Relaxed surfaces of LiLuF4 (I41/a)

Miller indices refer to the conventional cell with roughly a = 5.1 Å, c = 10.5 Å. A slab's termination, or an adsorbate's site, needn't be the most stable one. Unless it was free, the lattice is the bulk crystal's, which may come from another functional.

A (112) slab (24 F, 6 Li and 6 Lu atoms), relaxed in r2SCAN:
36
Lattice="6.3777 0 0 0 7.2262 0 0 0 23.5105" pbc="T T F"
F 4.38 6.929 7.646
F 2.326 4.496 7.918
F 4.609 2.478 8.007
F 1.641 1.041 8.31
Li 2.816 2.819 8.551
Lu 5.791 0.931 8.828
Li 5.807 4.431 8.763
F 0.387 6.13 8.808
Lu 2.661 6.33 8.816
F 0.116 2.912 9.619
F 4.317 5.043 9.689
F 3.988 0.553 9.995
F 2.549 3.133 10.569
F 0.218 0.711 10.891
F 2.266 5.896 10.91
Lu 0.72 2.729 11.743
F 6.105 4.694 11.654
Li 0.654 6.301 11.717
Li 3.915 0.925 11.793
Lu 3.848 4.497 11.767
F 4.841 2.533 11.856
F 2.303 1.33 12.601
F 4.35 6.515 12.62
F 2.019 4.093 12.941
F 0.58 6.673 13.516
F 0.251 2.183 13.822
F 4.452 4.314 13.892
Lu 1.907 0.896 14.694
F 4.181 1.096 14.703
Li 5.139 2.795 14.748
Lu 5.155 6.296 14.683
Li 1.752 4.407 14.959
F 2.927 6.185 15.2
F 6.336 4.748 15.503
F 2.242 2.73 15.592
F 0.188 0.297 15.865

A (112) slab with CO added as an adsorbate (1 C, 24 F, 6 Li, 6 Lu and 1 O atoms), relaxed in r2SCAN with the first 21 atoms held:
38
Lattice="6.3777 0 0 0 7.2262 0 0 0 23.5105" pbc="T T F"
F 4.38 6.929 6.396
F 2.326 4.496 6.668
F 4.609 2.478 6.757
F 1.641 1.041 7.06
Li 2.816 2.819 7.301
Li 5.807 4.431 7.513
Lu 5.791 0.931 7.578
F 0.387 6.13 7.558
Lu 2.661 6.33 7.566
F 0.116 2.912 8.369
F 4.317 5.043 8.439
F 3.988 0.553 8.745
F 2.549 3.133 9.319
F 0.218 0.711 9.641
F 2.266 5.896 9.66
F 6.105 4.694 10.404
Li 3.915 0.925 10.543
Lu 0.72 2.729 10.493
Lu 3.848 4.497 10.517
Li 0.654 6.301 10.467
F 4.841 2.533 10.606
F 2.303 1.331 11.337
F 4.324 6.503 11.391
F 2.02 4.088 11.686
F 0.536 6.689 12.267
F 0.253 2.183 12.568
F 4.45 4.294 12.657
Lu 1.903 0.886 13.421
F 4.181 1.065 13.491
Li 5.123 2.756 13.466
Lu 5.14 6.264 13.478
Li 1.779 4.393 13.656
F 2.856 6.153 13.866
F 0.013 4.717 14.23
F 2.265 2.719 14.332
F 0.224 0.306 14.635
C 4.783 6.076 16.103
O 4.852 5.971 17.219

A (112) slab with CO added as an adsorbate (1 C, 24 F, 6 Li, 6 Lu and 1 O atoms), relaxed in r2SCAN with the first 21 atoms held:
38
Lattice="6.3777 0 0 0 7.2262 0 0 0 23.5105" pbc="T T F"
F 4.38 6.929 6.396
F 2.326 4.496 6.668
F 4.609 2.478 6.757
F 1.641 1.041 7.06
Li 2.816 2.819 7.301
Li 5.807 4.431 7.513
Lu 5.791 0.931 7.578
F 0.387 6.13 7.558
Lu 2.661 6.33 7.566
F 0.116 2.912 8.369
F 4.317 5.043 8.439
F 3.988 0.553 8.745
F 2.549 3.133 9.319
F 0.218 0.711 9.641
F 2.266 5.896 9.66
F 6.105 4.694 10.404
Li 3.915 0.925 10.543
Lu 0.72 2.729 10.493
Lu 3.848 4.497 10.517
Li 0.654 6.301 10.467
F 4.841 2.533 10.606
F 2.294 1.333 11.342
F 4.346 6.507 11.357
F 2.029 4.094 11.697
F 0.567 6.699 12.253
F 0.246 2.199 12.572
F 4.476 4.316 12.66
Lu 1.888 0.899 13.435
F 4.147 1.082 13.396
Lu 5.148 6.305 13.421
Li 5.096 2.745 13.519
Li 1.78 4.417 13.708
F 2.92 6.188 13.956
F 0.038 4.858 14.27
F 2.216 2.721 14.37
F 0.158 0.336 14.614
C 5.432 2.771 15.783
O 5.742 2.817 16.862
